Relaxed structures from a DFT study of the reaction H* + H* → H2(g) (recombinative desorption) at the two atoms of one dimer (Ga-H and As-H) on otherwise clean GaAs(001)-c(4×4)α

They can include metastable forms and reference structures, such as a clean host or a free molecule. Learned potentials proposed many of the starting structures, and made any amorphous part.

A slab (As35Ga27H14), relaxed in r2SCAN+rVV10 with the first 28 atoms held:
76
Lattice="11.2954 0 0 0 11.2954 0 0 0 25" pbc="T T F"
H 0.589 0.589 6
H 6.237 0.589 6
H 2.235 2.235 6
H 7.882 2.235 6
H 5.058 5.058 6
H 10.706 5.058 6
H 0.589 6.237 6
H 6.237 6.237 6
H 2.235 7.882 6
H 7.882 7.882 6
H 5.058 10.706 6
H 10.706 10.706 6
As 1.412 1.412 6.994
As 7.06 1.412 6.994
As 4.236 4.236 6.994
As 9.883 4.236 6.994
As 1.412 7.06 6.994
As 7.06 7.06 6.994
As 4.236 9.883 6.994
As 9.883 9.883 6.994
Ga 2.824 0 8.406
Ga 8.472 0 8.406
Ga 0 2.824 8.406
Ga 5.648 2.824 8.406
Ga 2.824 5.648 8.406
Ga 8.472 5.648 8.406
Ga 0 8.472 8.406
Ga 5.648 8.472 8.406
As 9.875 1.436 9.814
As 4.232 1.46 9.823
As 1.461 4.232 9.823
As 7.094 4.206 9.813
As 4.207 7.094 9.813
As 9.889 7.103 9.821
As 1.437 9.875 9.814
As 7.103 9.89 9.821
Ga 0.03 0.03 11.219
Ga 5.693 0.052 11.212
Ga 5.611 5.61 11.176
Ga 0.052 5.694 11.212
Ga 8.598 8.598 11.247
Ga 2.905 2.905 11.279
Ga 8.553 2.885 11.255
Ga 2.885 8.553 11.255
As 7.088 7.088 12.433
As 1.461 1.461 12.599
As 10.01 4.239 12.638
As 4.239 10.01 12.638
As 7.12 1.471 12.658
As 1.471 7.12 12.658
As 4.27 4.27 12.772
As 9.968 9.968 12.758
Ga 8.441 5.656 13.815
Ga 5.656 8.441 13.815
Ga 2.841 0.152 14.124
Ga 8.687 0.289 14.137
Ga 0.152 2.841 14.124
Ga 0.289 8.687 14.137
Ga 5.657 2.748 14.16
Ga 2.749 5.657 14.16
As 9.925 7.049 15.212
As 7.049 9.925 15.212
As 7.118 4.363 15.434
As 4.363 7.118 15.434
As 10.178 1.396 15.711
As 4.227 1.461 15.679
As 1.461 4.227 15.679
As 1.397 10.178 15.711
Ga 9.279 3.557 16.135
Ga 3.558 9.278 16.135
As 8.03 8.03 16.457
As 10.869 5.376 16.798
Ga 6.194 6.193 16.757
As 5.377 10.869 16.798
H 8.641 8.642 17.699
H 6.042 6.042 18.287
